Relaxed structures from a DFT study of the reaction O-H* + AlMe3 → O-AlMe2* + CH4 (first ligand exchange) on hydroxylated anatase TiO2(001), with 4.7 terminal OH per nm²

They can include metastable forms and reference structures, such as a clean host or a free molecule. Learned potentials proposed many of the starting structures, and made any amorphous part.

A slab (AlC2H17O78Ti36), relaxed in r2SCAN+rVV10 with the first 63 atoms held:
134
Lattice="11.3252 0 0 0 11.3252 0 0 0 27.5" pbc="T T F"
H 8.209 0.358 6
H 1.219 0.565 6.51
H 5.074 3.08 6.616
O 7.602 0.597 6.709
H 11.316 2.146 6.725
O 0.296 0.587 6.818
O 3.492 0.589 6.821
H 3.692 1.567 6.768
H 7.426 2.144 6.76
O 11.254 3.138 6.788
O 4.137 3.077 6.883
O 7.269 3.125 6.881
O 0.017 5.879 7.621
O 3.733 5.895 7.627
O 7.56 5.909 7.598
O 11.28 9.149 7.622
O 3.805 9.166 7.598
O 7.571 9.197 7.658
Ti 11.31 4.165 8.206
Ti 3.755 10.856 8.22
Ti 7.536 10.867 8.233
Ti 3.772 4.221 8.28
Ti 7.527 4.213 8.252
Ti 11.322 10.812 8.269
Ti -0.001 7.499 8.414
Ti 3.772 7.538 8.405
Ti 7.549 7.511 8.417
O 5.666 11.151 8.643
O 1.909 3.917 8.657
O 9.411 4.004 8.693
O 9.453 11.131 8.65
O 5.644 4.198 8.778
O 5.663 7.532 8.775
O 9.434 7.519 8.785
O 1.884 7.566 8.78
O 1.871 10.9 8.752
O 3.765 3.738 10.233
O 7.541 3.722 10.218
O 11.323 3.737 10.187
O 7.551 11.246 10.197
O 11.315 11.25 10.237
O 3.781 11.277 10.204
O 3.774 7.502 10.328
O 7.546 7.479 10.333
O 11.324 7.494 10.337
Ti 1.874 3.714 10.639
Ti 9.431 3.734 10.633
Ti 5.655 11.305 10.639
Ti 9.438 11.298 10.65
Ti 5.659 3.75 10.664
Ti 1.887 7.501 10.727
Ti 5.658 7.518 10.728
Ti 9.437 7.509 10.728
Ti 1.89 11.271 10.658
O 1.876 1.839 11.058
O 5.665 1.846 11.059
O 9.434 1.844 11.06
O 1.883 5.615 11.093
O 5.657 5.631 11.125
O 9.435 5.617 11.103
O 1.894 9.389 11.119
O 5.66 9.404 11.093
O 9.427 9.398 11.096
O 5.659 11.285 12.605
O 9.421 11.296 12.639
O 1.875 3.722 12.669
O 5.652 3.721 12.693
O 9.444 3.721 12.681
O 1.876 7.513 12.664
O 5.667 7.515 12.699
O 9.431 7.508 12.685
O 1.891 11.295 12.662
Ti 1.878 9.416 13.038
Ti 5.668 9.407 13.033
Ti 9.423 9.412 13.032
Ti 5.678 1.825 13.085
Ti 1.876 1.87 13.101
Ti 9.416 1.859 13.113
Ti 1.875 5.619 13.089
Ti 5.673 5.585 13.121
Ti 9.439 5.596 13.121
O 3.772 9.386 13.432
O 7.543 9.402 13.433
O 11.318 9.391 13.425
O 3.756 1.824 13.535
O 7.546 1.854 13.524
O 0.002 5.589 13.533
O 3.775 5.617 13.521
O 0 1.795 13.551
O 7.545 5.61 13.567
O 5.648 1.405 14.972
O 1.893 6.075 14.972
O 1.88 9.397 14.988
O 9.434 9.416 14.976
O 5.655 9.487 14.987
O 9.425 1.683 15.089
O 1.89 1.795 15.125
O 5.631 5.774 15.108
O 9.462 5.884 15.057
Ti 3.772 9.406 15.338
Ti 11.314 9.401 15.342
Ti 7.545 9.398 15.368
Ti 3.779 1.419 15.478
Ti 7.527 1.393 15.546
Ti 11.322 1.442 15.518
Ti 7.562 6.04 15.544
Ti 0.015 6.097 15.502
Ti 3.769 6.082 15.456
O 3.818 7.762 16.106
O 7.522 7.757 16.131
O 0.001 11.095 16.087
O 3.681 11.088 16.09
O 11.302 7.794 16.153
O 7.608 11.029 16.167
O 3.372 4.87 16.803
O 7.161 2.416 16.934
O 0.288 5.006 16.869
O 7.64 4.971 16.925
O 4.233 2.5 16.957
O 11.237 2.486 17.049
H 3.897 3.462 16.957
H 0.102 4.03 16.998
H 7.511 3.986 16.995
H 2.432 4.881 17.062
H 10.581 2.272 17.723
H 5.566 11.003 17.993
Al 5.735 2.264 18.103
H 5.578 4.769 18.744
C 5.651 0.433 18.776
C 5.691 3.822 19.278
H 6.55 0.187 19.351
H 4.8 0.296 19.451
H 6.607 3.906 19.871
H 4.862 3.749 19.989

A slab (AlC2H17O78Ti36), relaxed in r2SCAN+rVV10 with the first 63 atoms held:
134
Lattice="11.3252 0 0 0 11.3252 0 0 0 27.5" pbc="T T F"
H 8.209 0.358 6
H 1.219 0.565 6.51
H 5.074 3.08 6.616
O 7.602 0.597 6.709
H 11.316 2.146 6.725
O 0.296 0.587 6.818
O 3.492 0.589 6.821
H 3.692 1.567 6.768
H 7.426 2.144 6.76
O 11.254 3.138 6.788
O 4.137 3.077 6.883
O 7.269 3.125 6.881
O 0.017 5.879 7.621
O 3.733 5.895 7.627
O 7.56 5.909 7.598
O 11.28 9.149 7.622
O 3.805 9.166 7.598
O 7.571 9.197 7.658
Ti 11.31 4.165 8.206
Ti 3.755 10.856 8.22
Ti 7.536 10.867 8.233
Ti 3.772 4.221 8.28
Ti 7.527 4.213 8.252
Ti 11.322 10.812 8.269
Ti -0.001 7.499 8.414
Ti 3.772 7.538 8.405
Ti 7.549 7.511 8.417
O 9.453 11.131 8.65
O 5.666 11.151 8.643
O 1.91 3.917 8.657
O 9.411 4.004 8.693
O 5.644 4.198 8.778
O 5.663 7.532 8.775
O 9.434 7.519 8.785
O 1.884 7.566 8.78
O 1.871 10.9 8.752
O 3.765 3.738 10.233
O 7.541 3.722 10.218
O 11.323 3.737 10.187
O 7.551 11.246 10.197
O 11.315 11.25 10.237
O 3.781 11.277 10.204
O 3.774 7.502 10.328
O 7.546 7.479 10.333
O 11.324 7.494 10.337
Ti 1.874 3.714 10.639
Ti 9.431 3.734 10.633
Ti 5.655 11.305 10.639
Ti 9.438 11.298 10.65
Ti 5.659 3.75 10.664
Ti 1.887 7.501 10.727
Ti 5.658 7.518 10.728
Ti 9.437 7.51 10.728
Ti 1.89 11.271 10.658
O 1.876 1.839 11.058
O 5.665 1.846 11.06
O 9.434 1.844 11.06
O 1.883 5.615 11.093
O 5.657 5.632 11.125
O 9.435 5.617 11.103
O 1.894 9.389 11.119
O 5.66 9.404 11.093
O 9.427 9.398 11.096
O 1.892 11.289 12.643
O 5.656 11.283 12.6
O 9.436 11.302 12.642
O 1.878 3.727 12.67
O 5.65 3.733 12.694
O 9.442 3.737 12.683
O 1.884 7.496 12.7
O 5.65 7.516 12.696
O 9.429 7.521 12.666
Ti 1.883 9.404 13.041
Ti 5.658 9.41 13.032
Ti 9.433 9.423 13.03
Ti 1.885 1.834 13.113
Ti 5.662 1.826 13.079
Ti 9.461 1.87 13.112
Ti 1.874 5.577 13.112
Ti 5.652 5.589 13.121
Ti 9.42 5.614 13.092
O 3.772 9.443 13.434
O 7.544 9.436 13.431
O 11.32 9.447 13.425
O 7.557 1.847 13.512
O 0.001 1.862 13.545
O 3.783 1.865 13.523
O 0.001 5.645 13.545
O 7.532 5.625 13.54
O 3.75 5.645 13.577
O 5.677 1.343 14.95
O 1.916 1.526 15.033
O 9.435 6.014 14.988
O 9.435 9.328 14.977
O 1.882 9.383 14.984
O 5.656 9.377 14.986
O 9.417 1.669 15.09
O 5.656 5.765 15.111
O 1.842 5.686 15.16
Ti 11.318 9.405 15.346
Ti 3.769 9.383 15.351
Ti 7.547 9.381 15.352
Ti 3.799 1.343 15.484
Ti 7.55 1.366 15.455
Ti 3.769 6.019 15.537
Ti 7.548 6.065 15.516
Ti 11.301 6.055 15.502
Ti 0.022 1.415 15.563
O 0.056 7.712 16.101
O 3.728 7.693 16.103
O 7.598 11.021 16.128
O 11.292 11.004 16.148
O 7.512 7.743 16.151
O 3.761 10.982 16.17
O 4.07 2.438 16.844
O 7.15 2.538 16.817
O 0.148 2.45 16.922
H 3.972 3.436 16.932
O 7.894 4.998 16.913
H 7.636 4.032 16.971
O 3.841 4.953 17.031
O 10.706 5.039 17.024
H 6.215 2.518 17.093
H 9.716 5.065 17.055
H 3.253 5.064 17.796
Al 11.244 3.68 18.198
H 8.83 2.921 18.76
H 2.446 3.652 18.84
H 1.804 5.332 18.786
C 1.584 4.29 19.055
C 9.7 3.269 19.321
H 9.38 4.129 19.918
H 9.952 2.474 20.03
H 1.475 4.297 20.143

A slab (AlC2H17O78Ti36), relaxed in r2SCAN+rVV10 with the first 63 atoms held:
134
Lattice="11.3252 0 0 0 11.3252 0 0 0 27.5" pbc="T T F"
H 8.209 0.358 6
H 1.219 0.565 6.51
H 5.074 3.08 6.616
O 7.602 0.597 6.709
H 11.316 2.146 6.725
O 0.296 0.587 6.818
O 3.492 0.589 6.821
H 3.692 1.567 6.768
H 7.426 2.144 6.76
O 11.254 3.138 6.788
O 4.137 3.077 6.883
O 7.269 3.125 6.881
O 0.017 5.879 7.621
O 3.733 5.895 7.627
O 7.56 5.909 7.598
O 11.28 9.149 7.622
O 3.805 9.166 7.598
O 7.571 9.197 7.658
Ti 11.31 4.165 8.206
Ti 3.755 10.856 8.22
Ti 7.536 10.867 8.233
Ti 3.772 4.221 8.28
Ti 7.527 4.213 8.252
Ti 11.322 10.812 8.269
Ti -0.001 7.499 8.414
Ti 3.772 7.538 8.405
Ti 7.549 7.511 8.417
O 9.453 11.131 8.65
O 5.666 11.151 8.643
O 1.91 3.917 8.657
O 9.411 4.004 8.693
O 5.644 4.198 8.778
O 5.663 7.532 8.775
O 9.434 7.519 8.785
O 1.884 7.566 8.78
O 1.871 10.9 8.752
O 3.765 3.738 10.233
O 7.541 3.722 10.218
O 11.323 3.737 10.187
O 7.551 11.246 10.197
O 11.315 11.25 10.237
O 3.781 11.277 10.204
O 3.774 7.502 10.328
O 7.546 7.479 10.333
O 11.324 7.494 10.337
Ti 1.874 3.714 10.639
Ti 9.431 3.734 10.633
Ti 5.655 11.305 10.639
Ti 9.438 11.298 10.65
Ti 5.659 3.75 10.664
Ti 1.887 7.501 10.727
Ti 5.658 7.518 10.728
Ti 9.437 7.51 10.728
Ti 1.89 11.271 10.658
O 1.876 1.839 11.058
O 5.665 1.846 11.06
O 9.434 1.844 11.06
O 1.883 5.615 11.093
O 5.657 5.632 11.125
O 9.435 5.617 11.103
O 1.894 9.389 11.119
O 5.66 9.404 11.093
O 9.427 9.398 11.096
O 1.859 11.28 12.634
O 5.66 11.298 12.635
O 9.455 11.285 12.624
O 1.899 3.721 12.666
O 5.657 3.734 12.693
O 9.415 3.728 12.676
O 1.875 7.5 12.7
O 5.655 7.533 12.672
O 9.448 7.508 12.692
Ti 1.876 9.402 13.047
Ti 5.655 9.424 13.033
Ti 9.444 9.41 13.036
Ti 1.88 1.838 13.086
Ti 5.653 1.864 13.102
Ti 9.436 1.855 13.081
Ti 1.893 5.581 13.111
Ti 5.66 5.622 13.104
Ti 9.425 5.591 13.121
O 3.762 9.426 13.442
O 7.555 9.398 13.431
O 3.769 1.844 13.536
O 7.547 1.833 13.522
O 11.316 1.899 13.497
O 3.77 5.629 13.524
O 7.544 5.614 13.543
O 11.321 9.389 13.472
O 0.004 5.582 13.572
O 1.86 1.45 14.999
O 9.436 1.487 15.012
O 5.647 6.026 15.009
O 5.661 9.386 14.98
O 9.445 9.439 15.001
O 1.867 9.459 15.014
O 5.672 1.645 15.06
O 1.918 5.771 15.093
O 9.42 5.821 15.071
Ti 7.547 9.377 15.346
Ti 11.321 9.322 15.403
Ti 3.771 9.423 15.363
Ti 11.318 1.322 15.457
Ti 3.761 1.405 15.515
Ti 7.536 1.377 15.485
Ti 11.319 5.937 15.528
Ti 3.774 6.096 15.495
Ti 7.535 6.066 15.519
O 0.007 7.687 16.113
O 3.726 7.769 16.131
O 7.522 11.046 16.12
O 7.582 7.766 16.152
O 3.816 11.038 16.165
O 11.292 10.974 16.356
O 3.649 2.474 16.891
O 11.31 4.796 16.861
O 4.097 4.995 16.935
O 7.315 4.992 16.907
O 0 2.115 17.01
O 7.669 2.449 16.974
H 3.734 3.464 16.988
H 0.011 3.826 17.038
H 7.479 4.012 17.006
H 5.021 5.004 17.237
H 8.167 2.101 17.727
Al 11.3 0.576 18.059
H 8.74 0.143 18.254
H 2.52 0.432 18.404
C 9.548 0.444 18.926
C 1.633 0.164 18.98
H 1.699 10.42 19.21
H 9.279 1.403 19.389
H 9.552 11.043 19.744
H 1.695 0.692 19.936
